Relaxed structures from a DFT study of cyclo[CH2CH2CH2CH2CHCH] adsorbed on Mo(110)

They can include metastable forms and reference structures, such as a clean host or a free molecule. Learned potentials proposed many of the starting structures, and made any amorphous part.

A slab (C6H10Mo64), relaxed in rev-vdW-DF2 with the first 32 atoms held:
80
Lattice="10.9074 0 0 -3.6358 10.2836 0 0 0 25" pbc="T T F"
Mo 0 0 6
Mo 2.727 0 6
Mo 5.454 0 6
Mo 8.181 0 6
Mo -0.909 2.571 6
Mo 1.818 2.571 6
Mo 4.545 2.571 6
Mo 7.272 2.571 6
Mo -1.818 5.142 6
Mo 0.909 5.142 6
Mo 3.636 5.142 6
Mo 6.363 5.142 6
Mo -2.727 7.713 6
Mo 0 7.713 6
Mo 2.727 7.713 6
Mo 5.454 7.713 6
Mo 0.909 1.285 8.226
Mo 3.636 1.285 8.226
Mo 6.363 1.285 8.226
Mo 9.089 1.285 8.226
Mo 0 3.856 8.226
Mo 2.727 3.856 8.226
Mo 5.454 3.856 8.226
Mo 8.181 3.856 8.226
Mo -0.909 6.427 8.226
Mo 1.818 6.427 8.226
Mo 4.545 6.427 8.226
Mo 7.272 6.427 8.226
Mo -1.818 8.998 8.226
Mo 0.909 8.998 8.226
Mo 3.636 8.998 8.226
Mo 6.363 8.998 8.226
Mo 4.522 2.55 10.436
Mo -2.708 7.731 10.438
Mo -0.002 0.005 10.464
Mo 2.725 -0.001 10.468
Mo 8.18 0.006 10.453
Mo 1.815 2.572 10.462
Mo 7.266 2.582 10.462
Mo 9.991 2.581 10.467
Mo 0.913 5.143 10.463
Mo 3.637 5.14 10.476
Mo 9.084 5.143 10.472
Mo 6.366 5.15 10.462
Mo 0 7.704 10.463
Mo 2.735 7.704 10.47
Mo 5.461 7.709 10.475
Mo 1.821 10.281 10.463
Mo 0.912 1.29 12.603
Mo 3.617 1.282 12.593
Mo 6.373 1.257 12.591
Mo 9.069 1.301 12.588
Mo 5.438 3.818 12.572
Mo 0.021 3.859 12.591
Mo 2.722 3.87 12.613
Mo -0.917 6.435 12.593
Mo 1.833 6.429 12.614
Mo -1.819 8.98 12.596
Mo 0.899 9.001 12.599
Mo 3.642 9.011 12.615
Mo 6.359 9.035 12.577
Mo 8.169 3.878 12.69
Mo 7.218 6.401 12.653
Mo 4.514 6.504 12.692
C 6.704 4.751 14.378
H 5.8 4.028 14.504
C 6.151 6.146 14.555
H 8.66 3.698 14.748
H 5.02 6.054 14.691
C 7.797 4.215 15.302
H 7.446 7.738 15.317
H -1.79 5.909 15.589
C 6.691 7.026 15.698
H 7.385 3.391 15.91
H 5.863 7.637 16.092
C 8.427 5.289 16.191
C 7.347 6.187 16.797
H 9.033 4.799 16.969
H 6.59 5.568 17.312
H 7.789 6.853 17.555

A slab (C6H10Mo64), relaxed in rev-vdW-DF2 with the first 32 atoms held:
80
Lattice="10.9074 0 0 -3.6358 10.2836 0 0 0 25" pbc="T T F"
Mo 0 0 6
Mo 2.727 0 6
Mo 5.454 0 6
Mo 8.181 0 6
Mo -0.909 2.571 6
Mo 1.818 2.571 6
Mo 4.545 2.571 6
Mo 7.272 2.571 6
Mo -1.818 5.142 6
Mo 0.909 5.142 6
Mo 3.636 5.142 6
Mo 6.363 5.142 6
Mo -2.727 7.713 6
Mo 0 7.713 6
Mo 2.727 7.713 6
Mo 5.454 7.713 6
Mo 0.909 1.285 8.226
Mo 3.636 1.285 8.226
Mo 6.363 1.285 8.226
Mo 9.089 1.285 8.226
Mo 0 3.856 8.226
Mo 2.727 3.856 8.226
Mo 5.454 3.856 8.226
Mo 8.181 3.856 8.226
Mo -0.909 6.427 8.226
Mo 1.818 6.427 8.226
Mo 4.545 6.427 8.226
Mo 7.272 6.427 8.226
Mo -1.818 8.998 8.226
Mo 0.909 8.998 8.226
Mo 3.636 8.998 8.226
Mo 6.363 8.998 8.226
Mo -0.904 10.278 10.449
Mo 5.451 0.004 10.459
Mo 8.181 0 10.467
Mo 1.809 2.565 10.46
Mo 4.532 2.58 10.476
Mo 7.27 2.57 10.459
Mo 9.983 2.567 10.454
Mo -1.814 5.134 10.461
Mo 0.923 5.127 10.472
Mo 3.641 5.149 10.469
Mo 6.369 5.137 10.455
Mo -2.724 7.708 10.462
Mo 0.003 7.714 10.451
Mo 2.727 7.73 10.452
Mo 5.457 7.708 10.478
Mo -3.634 10.278 10.475
Mo 0.927 1.24 12.565
Mo 3.645 1.268 12.592
Mo 6.376 1.278 12.608
Mo 9.077 1.293 12.603
Mo 5.477 3.842 12.594
Mo 0.01 3.875 12.64
Mo 8.183 3.857 12.608
Mo -0.924 6.437 12.592
Mo 1.788 6.44 12.6
Mo 4.595 6.412 12.587
Mo 7.285 6.423 12.608
Mo -1.81 8.98 12.604
Mo 0.903 9.004 12.606
Mo 3.63 9.012 12.597
Mo 6.353 9.002 12.609
Mo 2.708 3.873 12.73
C 1.463 3.966 14.62
C 2.293 5.185 14.563
H 1.595 6.102 14.565
H 0.355 4.238 14.675
H 2.375 2.045 15.111
H 4.273 5.943 15.124
C 1.808 2.855 15.616
H 4.43 3.516 15.563
C 3.402 5.427 15.585
H 0.872 2.384 15.962
C 3.862 4.145 16.278
H 3.016 6.129 16.35
C 2.655 3.357 16.79
H 4.551 4.397 17.098
H 2.981 2.498 17.397
H 2.045 4.005 17.445

A slab (C6H10Mo64), relaxed in rev-vdW-DF2 with the first 32 atoms held:
80
Lattice="10.9074 0 0 -3.6358 10.2836 0 0 0 25" pbc="T T F"
Mo 0 0 6
Mo 2.727 0 6
Mo 5.454 0 6
Mo 8.181 0 6
Mo -0.909 2.571 6
Mo 1.818 2.571 6
Mo 4.545 2.571 6
Mo 7.272 2.571 6
Mo -1.818 5.142 6
Mo 0.909 5.142 6
Mo 3.636 5.142 6
Mo 6.363 5.142 6
Mo -2.727 7.713 6
Mo 0 7.713 6
Mo 2.727 7.713 6
Mo 5.454 7.713 6
Mo 0.909 1.285 8.226
Mo 3.636 1.285 8.226
Mo 6.363 1.285 8.226
Mo 9.089 1.285 8.226
Mo 0 3.856 8.226
Mo 2.727 3.856 8.226
Mo 5.454 3.856 8.226
Mo 8.181 3.856 8.226
Mo -0.909 6.427 8.226
Mo 1.818 6.427 8.226
Mo 4.545 6.427 8.226
Mo 7.272 6.427 8.226
Mo -1.818 8.998 8.226
Mo 0.909 8.998 8.226
Mo 3.636 8.998 8.226
Mo 6.363 8.998 8.226
Mo 4.565 2.591 10.436
Mo 8.157 7.692 10.437
Mo 2.728 0.002 10.457
Mo 5.449 0.001 10.471
Mo 8.186 0.001 10.464
Mo -0.899 2.562 10.472
Mo 1.827 2.566 10.474
Mo 7.271 2.562 10.465
Mo -1.815 5.139 10.465
Mo 0.91 5.147 10.454
Mo 3.634 5.146 10.464
Mo 6.361 5.142 10.467
Mo -0.009 7.725 10.46
Mo 2.718 7.724 10.47
Mo 5.449 7.715 10.463
Mo -3.634 10.281 10.475
Mo 3.594 1.27 12.633
Mo 6.358 1.297 12.596
Mo 9.108 1.288 12.612
Mo 5.457 3.847 12.594
Mo 0.01 3.866 12.618
Mo 2.725 3.888 12.584
Mo 8.176 3.863 12.601
Mo -0.895 6.396 12.59
Mo 1.798 6.437 12.587
Mo 4.549 6.433 12.605
Mo 7.254 6.427 12.594
Mo -1.839 8.96 12.577
Mo 3.655 9.003 12.593
Mo 6.357 9.01 12.614
Mo 0.89 1.361 12.692
Mo 0.89 9.034 12.703
C -0.612 9.84 14.4
C 2.569 0.986 14.552
H -1.532 9.149 14.552
H 1.498 9.068 14.646
H 1.425 0.983 14.656
H 5.219 1.618 15.245
C 0.518 9.269 15.246
H 3.064 2.872 15.516
H 0.244 8.268 15.609
C 3.115 1.792 15.738
C 4.542 1.376 16.09
C 0.974 10.169 16.409
H 2.474 1.623 16.626
H 1.992 9.879 16.717
H 4.901 1.959 16.953
H 0.309 9.961 17.266

A slab (C6H10Mo64), relaxed in rev-vdW-DF2 with the first 32 atoms held:
80
Lattice="10.9074 0 0 -3.6358 10.2836 0 0 0 25" pbc="T T F"
Mo 0 0 6
Mo 2.727 0 6
Mo 5.454 0 6
Mo 8.181 0 6
Mo -0.909 2.571 6
Mo 1.818 2.571 6
Mo 4.545 2.571 6
Mo 7.272 2.571 6
Mo -1.818 5.142 6
Mo 0.909 5.142 6
Mo 3.636 5.142 6
Mo 6.363 5.142 6
Mo -2.727 7.713 6
Mo 0 7.713 6
Mo 2.727 7.713 6
Mo 5.454 7.713 6
Mo 0.909 1.285 8.226
Mo 3.636 1.285 8.226
Mo 6.363 1.285 8.226
Mo 9.089 1.285 8.226
Mo 0 3.856 8.226
Mo 2.727 3.856 8.226
Mo 5.454 3.856 8.226
Mo 8.181 3.856 8.226
Mo -0.909 6.427 8.226
Mo 1.818 6.427 8.226
Mo 4.545 6.427 8.226
Mo 7.272 6.427 8.226
Mo -1.818 8.998 8.226
Mo 0.909 8.998 8.226
Mo 3.636 8.998 8.226
Mo 6.363 8.998 8.226
Mo 8.201 0.02 10.436
Mo 0.885 5.121 10.437
Mo 1.821 2.568 10.465
Mo 4.545 2.576 10.454
Mo 7.27 2.575 10.464
Mo 9.997 2.571 10.467
Mo 9.085 5.144 10.463
Mo 3.627 5.154 10.46
Mo 6.354 5.153 10.47
Mo -2.722 7.714 10.464
Mo 0.002 7.71 10.475
Mo 2.728 7.715 10.457
Mo 5.449 7.714 10.471
Mo -0.899 10.274 10.472
Mo 1.827 10.279 10.474
Mo 7.271 10.275 10.465
Mo 0.904 1.292 12.601
Mo 3.647 1.295 12.618
Mo 6.361 1.317 12.584
Mo 9.092 1.276 12.595
Mo 2.741 3.825 12.59
Mo -0.017 3.856 12.594
Mo 5.434 3.866 12.587
Mo 8.185 3.862 12.605
Mo -0.914 6.439 12.614
Mo 1.797 6.389 12.577
Mo 7.291 6.432 12.593
Mo -1.8 9.001 12.612
Mo 3.594 8.982 12.634
Mo 6.358 9.01 12.596
Mo 4.526 6.462 12.703
Mo 0.89 9.073 12.692
C 3.022 7.268 14.401
H 5.132 6.498 14.649
H 2.103 6.577 14.552
C 2.568 8.698 14.553
H 1.424 8.695 14.656
C 4.153 6.697 15.247
H 5.219 9.328 15.246
H 6.699 0.301 15.515
H 3.878 5.696 15.61
C 3.114 9.505 15.738
C 4.54 9.088 16.092
C 4.607 7.597 16.412
H 2.471 9.337 16.626
H 5.623 7.307 16.722
H 4.899 9.671 16.954
H 3.939 7.389 17.267

A slab (C6H10Mo64), relaxed in rev-vdW-DF2 with the first 32 atoms held:
80
Lattice="10.9074 0 0 -3.6358 10.2836 0 0 0 25" pbc="T T F"
Mo 0 0 6
Mo 2.727 0 6
Mo 5.454 0 6
Mo 8.181 0 6
Mo -0.909 2.571 6
Mo 1.818 2.571 6
Mo 4.545 2.571 6
Mo 7.272 2.571 6
Mo -1.818 5.142 6
Mo 0.909 5.142 6
Mo 3.636 5.142 6
Mo 6.363 5.142 6
Mo -2.727 7.713 6
Mo 0 7.713 6
Mo 2.727 7.713 6
Mo 5.454 7.713 6
Mo 0.909 1.285 8.226
Mo 3.636 1.285 8.226
Mo 6.363 1.285 8.226
Mo 9.089 1.285 8.226
Mo 0 3.856 8.226
Mo 2.727 3.856 8.226
Mo 5.454 3.856 8.226
Mo 8.181 3.856 8.226
Mo -0.909 6.427 8.226
Mo 1.818 6.427 8.226
Mo 4.545 6.427 8.226
Mo 7.272 6.427 8.226
Mo -1.818 8.998 8.226
Mo 0.909 8.998 8.226
Mo 3.636 8.998 8.226
Mo 6.363 8.998 8.226
Mo 5.471 0.017 10.439
Mo 9.074 5.125 10.446
Mo 2.737 -0.001 10.471
Mo -0.908 2.568 10.461
Mo 1.816 2.577 10.452
Mo 4.542 2.574 10.469
Mo 7.271 2.571 10.468
Mo 3.632 5.147 10.462
Mo 6.362 5.142 10.464
Mo 0.907 5.15 10.464
Mo -2.726 7.709 10.475
Mo -0.005 7.721 10.46
Mo 2.721 7.713 10.469
Mo 5.457 7.715 10.46
Mo -3.629 10.277 10.465
Mo 4.544 10.278 10.464
Mo 0.908 1.3 12.61
Mo 3.629 1.315 12.58
Mo 6.355 1.266 12.599
Mo 9.08 1.287 12.595
Mo 0.015 3.834 12.596
Mo 2.702 3.887 12.6
Mo 5.459 3.858 12.602
Mo 8.164 3.855 12.6
Mo -0.907 6.398 12.595
Mo 1.823 6.448 12.642
Mo 4.549 6.427 12.595
Mo 7.272 6.436 12.607
Mo 3.634 8.988 12.599
Mo 6.365 8.997 12.614
Mo 0.851 8.965 12.657
Mo -1.865 9.064 12.672
C 0.399 7.437 14.434
H -0.414 6.61 14.528
C -0.284 8.779 14.528
H -1.429 8.614 14.578
H 3.032 8.434 15.099
H 5.621 0.146 15.385
H 2.012 6.263 15.36
C 1.382 7.147 15.584
H 3.243 0.329 15.677
C 0.038 9.601 15.776
C 2.282 8.342 15.915
C 1.538 9.69 16.074
H 0.789 6.866 16.477
H -0.477 9.131 16.639
H 2.862 8.105 16.82
H 1.674 10.089 17.09
